Relaxed structures: Cmcm Fe3Al2Si4(001) on Fm-3m TiN(100)

5 cells of Fe3Al2Si4(001) on 12 of TiN(100), with [5-10] along [01-5]; the film is strained by −0.8% and −1.1% in the plane and +0.7% along its normal. The learned potential PET-MAD placed the film on the substrate, for up to three pairs of terminations. DFT then relaxed up to 6 Å on each side of the interface, with the rest of the substrate held and the rest of the film rigid, and the same atoms of each slab alone.

The interface (30 Al, 45 Fe, 72 N, 60 Si and 72 Ti atoms), relaxed in r2SCAN+rVV10:
279
Lattice="5.9858 8.9787 0 -5.9858 8.9787 0 0 0 40.32" pbc="T T F"
N 0.001 2.993 6.607
N -2.992 5.985 6.607
N 0.001 5.985 6.607
N 2.994 5.985 6.607
N -5.984 8.978 6.607
N -2.991 8.978 6.607
N 0.001 8.978 6.607
N 2.994 8.978 6.607
N -2.992 11.971 6.607
N 0.001 11.971 6.607
N 2.994 11.971 6.607
N 0.001 14.964 6.607
Ti -1.496 4.487 6.79
Ti 1.496 4.487 6.79
Ti -4.489 7.48 6.79
Ti -1.496 7.48 6.79
Ti 1.496 7.48 6.79
Ti 4.489 7.48 6.79
Ti -4.489 10.473 6.79
Ti -1.496 10.473 6.79
Ti 1.497 10.473 6.79
Ti 4.489 10.473 6.79
Ti -1.496 13.466 6.79
Ti 1.496 13.466 6.79
Ti -0.002 2.991 8.791
N -1.497 4.488 8.771
N 1.496 4.488 8.771
Ti -2.995 5.984 8.791
Ti -0.002 5.984 8.791
Ti 2.991 5.984 8.791
N -4.49 7.48 8.771
N -1.497 7.481 8.771
N 1.496 7.481 8.771
N 4.489 7.481 8.771
Ti -2.995 8.977 8.791
Ti -0.002 8.977 8.791
Ti 2.991 8.977 8.791
Ti 5.984 8.977 8.791
N -4.49 10.473 8.771
N -1.497 10.473 8.771
N 1.496 10.473 8.771
N 4.489 10.473 8.771
Ti -2.995 11.969 8.791
Ti -0.002 11.969 8.791
Ti 2.991 11.969 8.791
N -1.497 13.466 8.771
N 1.496 13.466 8.771
Ti -0.002 14.962 8.791
N -0.001 2.992 10.9
Ti -1.499 4.489 10.871
Ti 1.494 4.489 10.871
N -2.993 5.984 10.9
N -0.001 5.984 10.9
N 2.992 5.984 10.9
Ti -4.492 7.482 10.871
Ti -1.499 7.482 10.871
Ti 1.494 7.482 10.871
Ti 4.487 7.482 10.871
N -2.993 8.977 10.9
N -0.001 8.977 10.9
N 2.992 8.977 10.9
N 5.985 8.977 10.9
Ti -4.492 10.475 10.871
Ti -1.499 10.475 10.871
Ti 1.494 10.475 10.871
Ti 4.487 10.475 10.871
N -2.993 11.97 10.9
N -0.001 11.97 10.9
N 2.992 11.97 10.9
Ti -1.499 13.468 10.871
Ti 1.494 13.468 10.871
N -0.001 14.963 10.9
Ti -0.01 2.992 12.98
N -1.496 4.49 12.974
N 1.491 4.489 12.961
Ti -2.997 5.984 13.014
Ti -0.004 5.995 12.99
Ti 2.994 5.987 12.997
N -4.492 7.482 12.989
N -1.491 7.484 12.974
N 1.493 7.481 12.989
N 4.494 7.479 12.973
Ti -2.992 8.975 12.997
Ti 0.011 8.987 13.008
Ti 2.989 8.979 13.014
N -4.494 10.474 12.961
N -1.489 10.476 12.968
N 1.496 10.473 13.005
N 4.49 10.473 12.974
Ti -2.992 11.971 12.982
Ti 0.015 11.971 13.016
Ti 2.988 11.971 13.024
N -1.489 13.466 12.968
N 1.496 13.468 13.005
Ti 0.011 14.955 13.009
Ti -0.004 17.947 12.99
N -0.006 2.992 15.127
Ti -1.478 4.494 15.093
Ti 1.465 4.479 15.072
N -2.985 5.996 15.111
N 0.004 5.993 15.137
N 2.991 5.974 15.065
Ti -4.493 7.497 15.135
Ti -1.481 7.489 15.089
Ti 1.492 7.466 15.135
Ti 4.504 7.474 15.089
N -2.994 8.989 15.066
N 3 8.966 15.111
Ti -4.52 10.484 15.073
Ti -1.475 10.479 15.076
Ti 4.508 10.469 15.093
N -2.997 11.971 15.059
N 3.009 11.97 15.125
Ti -1.476 13.463 15.076
N 0.004 17.948 15.136
N 0.021 8.986 15.161
Ti 1.523 10.465 15.178
N 0.03 11.971 15.162
Ti 1.524 13.476 15.178
N 0.021 14.955 15.161
N 1.456 4.498 17.088
Ti 3.032 5.883 17.082
Ti -2.954 9.08 17.082
N -4.53 10.463 17.089
Ti -2.986 11.971 17.102
N -1.465 4.507 17.207
Ti -2.903 6.077 17.166
N 4.506 7.43 17.18
N -4.476 7.493 17.235
N -1.48 7.532 17.18
N 1.508 7.469 17.235
Ti 3.082 8.884 17.165
N -1.499 10.505 17.176
N 4.521 10.455 17.207
Ti 3.128 11.97 17.176
N -1.499 13.437 17.177
Ti 0.029 2.992 17.318
Ti -0.035 5.946 17.293
Ti -0.092 8.968 17.277
Ti 5.951 9.017 17.291
N 1.558 10.471 17.259
Ti -0.102 11.971 17.258
N 1.558 13.471 17.259
Ti -0.092 14.973 17.275
Si 1.801 6.893 19.098
Si -4.187 8.056 19.096
Si 1.769 10.301 19.088
Si 1.769 13.633 19.089
Si 1.942 2.986 19.359
Al -2.428 9.965 19.803
Al -2.427 13.963 19.799
Al -2.389 6.426 19.938
Al 3.596 8.526 19.937
Al 3.6 11.966 19.968
Fe 0.012 6.555 20.335
Fe -0.038 10.124 20.324
Fe -0.038 13.805 20.324
Fe 0.011 17.374 20.335
Fe 0.014 2.986 20.38
Si -1.304 11.964 21.066
Si -1.236 8.319 21.335
Si -1.237 15.61 21.333
Si -1.188 4.759 21.413
Si 1.176 4.81 21.366
Si 1.111 8.401 21.42
Si -4.812 10.139 21.369
Si 4.797 10.191 21.412
Si 1.005 11.964 21.439
Si 1.11 15.527 21.42
Fe 2.464 6.642 21.49
Fe -3.522 8.308 21.489
Fe 2.449 10.23 21.488
Fe -3.53 11.964 21.538
Fe 2.449 13.7 21.488
Fe 0.051 2.984 22.774
Fe 0.046 6.57 22.76
Fe 0.044 10.147 22.764
Al -2.393 10.176 22.805
Al -2.393 13.755 22.804
Fe 0.044 13.777 22.763
Fe 0.046 17.355 22.76
Al -2.414 6.551 22.851
Al 3.571 8.401 22.85
Al 3.574 11.966 22.872
Si 2.1 6.576 23.814
Si -3.885 8.377 23.814
Si 2.074 10.175 23.828
Si -3.878 11.966 23.837
Si 2.074 13.757 23.828
Si 0.422 1.188 24.127
Si 0.422 4.778 24.127
Si 0.418 8.364 24.126
Si 0.404 11.961 24.113
Si 0.418 15.559 24.126
Al -1.073 2.976 25.097
Al -1.073 6.568 25.097
Al 4.913 8.364 25.097
Al -1.073 10.159 25.097
Al -1.073 13.751 25.097
Fe 2.444 4.788 25.252
Fe -3.542 6.584 25.252
Fe 2.444 8.379 25.252
Fe -3.542 10.175 25.252
Fe 2.444 11.971 25.252
Fe 0 1.183 26.494
Si 1.346 2.993 26.489
Si -2.304 4.77 26.498
Fe 0 4.774 26.494
Si 1.346 6.584 26.489
Si 3.682 6.566 26.498
Si -4.64 8.38 26.489
Si -2.304 8.361 26.498
Fe 0 8.366 26.494
Si 1.346 10.175 26.489
Si 3.682 10.157 26.498
Si -2.304 11.953 26.498
Fe 0 11.957 26.494
Si 1.346 13.767 26.489
Fe 0 15.549 26.494
Fe 2.442 4.785 27.737
Fe -3.543 6.581 27.737
Fe 2.442 8.377 27.737
Fe -3.543 10.173 27.737
Fe 2.442 11.968 27.737
Al -1.069 2.976 27.894
Al -1.069 6.568 27.894
Al 4.917 8.364 27.894
Al -1.069 10.159 27.894
Al -1.069 13.751 27.894
Si 0.407 1.187 28.861
Si 0.407 4.779 28.861
Si 0.407 8.37 28.861
Si 0.407 11.961 28.861
Si 0.407 15.553 28.861
Si 2.106 6.579 29.132
Si -3.879 8.375 29.132
Si 2.106 10.17 29.132
Si -3.879 11.966 29.132
Si 2.106 13.762 29.132
Al -2.401 6.579 30.127
Al 3.585 8.375 30.127
Al -2.401 10.17 30.127
Al 3.585 11.966 30.127
Al -2.401 13.762 30.127
Fe 0.059 2.984 30.213
Fe 0.059 6.575 30.213
Fe 0.059 10.167 30.213
Fe 0.059 13.758 30.213
Fe 0.059 17.35 30.213
Fe 2.485 6.579 31.459
Fe -3.501 8.374 31.459
Fe 2.485 10.17 31.459
Fe -3.501 11.966 31.459
Fe 2.485 13.762 31.459
Si -1.208 4.782 31.608
Si 1.156 4.782 31.613
Si -1.208 8.373 31.608
Si 1.156 8.374 31.613
Si -4.83 10.169 31.613
Si 4.778 10.169 31.608
Si -1.208 11.965 31.608
Si 1.156 11.965 31.613
Si -1.208 15.556 31.608
Si 1.156 15.557 31.613
Fe 0.003 2.987 32.598
Fe 0.003 6.579 32.598
Fe 0.003 10.17 32.598
Fe 0.003 13.762 32.598
Fe 0.003 17.353 32.598
Al -2.411 6.574 33.076
Al 3.575 8.37 33.076
Al -2.411 10.165 33.076
Al 3.575 11.961 33.076
Al -2.411 13.757 33.076
Si 1.893 2.978 33.757
Si 1.893 6.569 33.757
Si -4.092 8.365 33.757
Si 1.893 10.161 33.757
Si 1.893 13.752 33.757

The strained slab of Cmcm Fe3Al2Si4(001) alone (30 Al, 45 Fe and 60 Si atoms), relaxed in r2SCAN+rVV10:
135
Lattice="5.9858 8.9787 0 -5.9858 8.9787 0 0 0 28" pbc="T T F"
Si 1.854 2.981 6.685
Si 1.854 6.575 6.685
Si -4.132 8.37 6.685
Si 1.854 10.165 6.685
Si 1.854 13.757 6.685
Al -2.399 6.575 7.296
Al 3.587 8.37 7.296
Al -2.399 10.165 7.297
Al 3.586 11.96 7.296
Al -2.4 13.756 7.296
Fe -0.015 2.982 7.906
Fe -0.015 6.574 7.906
Fe -0.015 10.165 7.906
Fe -0.015 13.756 7.906
Fe -0.015 17.349 7.906
Si -1.233 4.778 8.8
Si 1.151 4.778 8.848
Si -1.232 8.37 8.803
Si 1.152 8.369 8.846
Si -4.834 10.165 8.847
Si 4.754 10.166 8.803
Si -1.232 11.961 8.802
Si 1.151 11.961 8.847
Si -1.232 15.552 8.801
Si 1.151 15.552 8.847
Fe 2.473 6.573 9.012
Fe -3.512 8.369 9.012
Fe 2.474 10.166 9.012
Fe -3.512 11.961 9.012
Fe 2.473 13.757 9.012
Fe 0.072 2.98 10.265
Al -2.387 6.575 10.324
Fe 0.072 6.572 10.265
Al 3.599 8.37 10.324
Al -2.387 10.166 10.324
Fe 0.072 10.163 10.265
Al 3.599 11.962 10.324
Al -2.387 13.758 10.325
Fe 0.072 13.754 10.265
Fe 0.072 17.346 10.265
Si 2.115 6.575 11.327
Si -3.871 8.371 11.327
Si 2.115 10.167 11.327
Si -3.871 11.962 11.327
Si 2.115 13.758 11.327
Si 0.438 1.183 11.627
Si 0.438 4.775 11.627
Si 0.438 8.367 11.627
Si 0.438 11.958 11.627
Si 0.438 15.55 11.627
Al -1.057 2.973 12.603
Al -1.057 6.564 12.603
Al 4.929 8.36 12.603
Al -1.057 10.156 12.603
Al -1.057 13.747 12.603
Fe 2.459 4.784 12.759
Fe -3.526 6.58 12.759
Fe 2.459 8.376 12.759
Fe -3.526 10.171 12.759
Fe 2.459 11.967 12.759
Fe 0.016 1.179 14
Si 1.362 2.989 13.995
Si -2.288 4.766 14.005
Fe 0.016 4.771 14
Si 1.362 6.58 13.995
Si 3.698 6.562 14.005
Si -4.624 8.376 13.995
Si -2.288 8.358 14.005
Fe 0.016 8.362 14
Si 1.362 10.172 13.995
Si 3.698 10.153 14.005
Si -2.288 11.949 14.005
Fe 0.016 11.954 14
Si 1.362 13.764 13.995
Fe 0.016 15.545 14
Fe 2.458 4.782 15.243
Fe -3.528 6.578 15.243
Fe 2.458 8.373 15.243
Fe -3.528 10.169 15.243
Fe 2.458 11.965 15.243
Al -1.053 2.973 15.4
Al -1.053 6.564 15.4
Al 4.933 8.36 15.4
Al -1.053 10.156 15.4
Al -1.053 13.747 15.4
Si 0.422 1.183 16.368
Si 0.422 4.775 16.368
Si 0.422 8.367 16.368
Si 0.422 11.958 16.368
Si 0.422 15.549 16.368
Si 2.122 6.575 16.638
Si -3.864 8.371 16.638
Si 2.122 10.167 16.638
Si -3.864 11.963 16.638
Si 2.122 13.758 16.638
Al -2.385 6.575 17.634
Al 3.601 8.371 17.634
Al -2.385 10.167 17.634
Al 3.601 11.963 17.634
Al -2.385 13.758 17.634
Fe 0.075 2.98 17.72
Fe 0.075 6.572 17.72
Fe 0.075 10.163 17.72
Fe 0.075 13.755 17.72
Fe 0.075 17.346 17.72
Fe 2.501 6.575 18.966
Fe -3.485 8.371 18.966
Fe 2.501 10.167 18.966
Fe -3.485 11.962 18.966
Fe 2.501 13.758 18.966
Si -1.192 4.778 19.115
Si 1.172 4.779 19.12
Si -1.192 8.37 19.115
Si 1.172 8.37 19.12
Si -4.814 10.166 19.12
Si 4.794 10.166 19.115
Si -1.192 11.961 19.115
Si 1.172 11.962 19.12
Si -1.192 15.553 19.115
Si 1.172 15.553 19.12
Fe 0.019 2.984 20.105
Fe 0.019 6.575 20.105
Fe 0.019 10.167 20.105
Fe 0.019 13.758 20.105
Fe 0.019 17.35 20.105
Al -2.395 6.57 20.583
Al 3.591 8.366 20.583
Al -2.395 10.162 20.583
Al 3.59 11.958 20.583
Al -2.395 13.753 20.583
Si 1.909 2.974 21.263
Si 1.909 6.566 21.263
Si -4.077 8.361 21.263
Si 1.909 10.157 21.263
Si 1.909 13.749 21.263
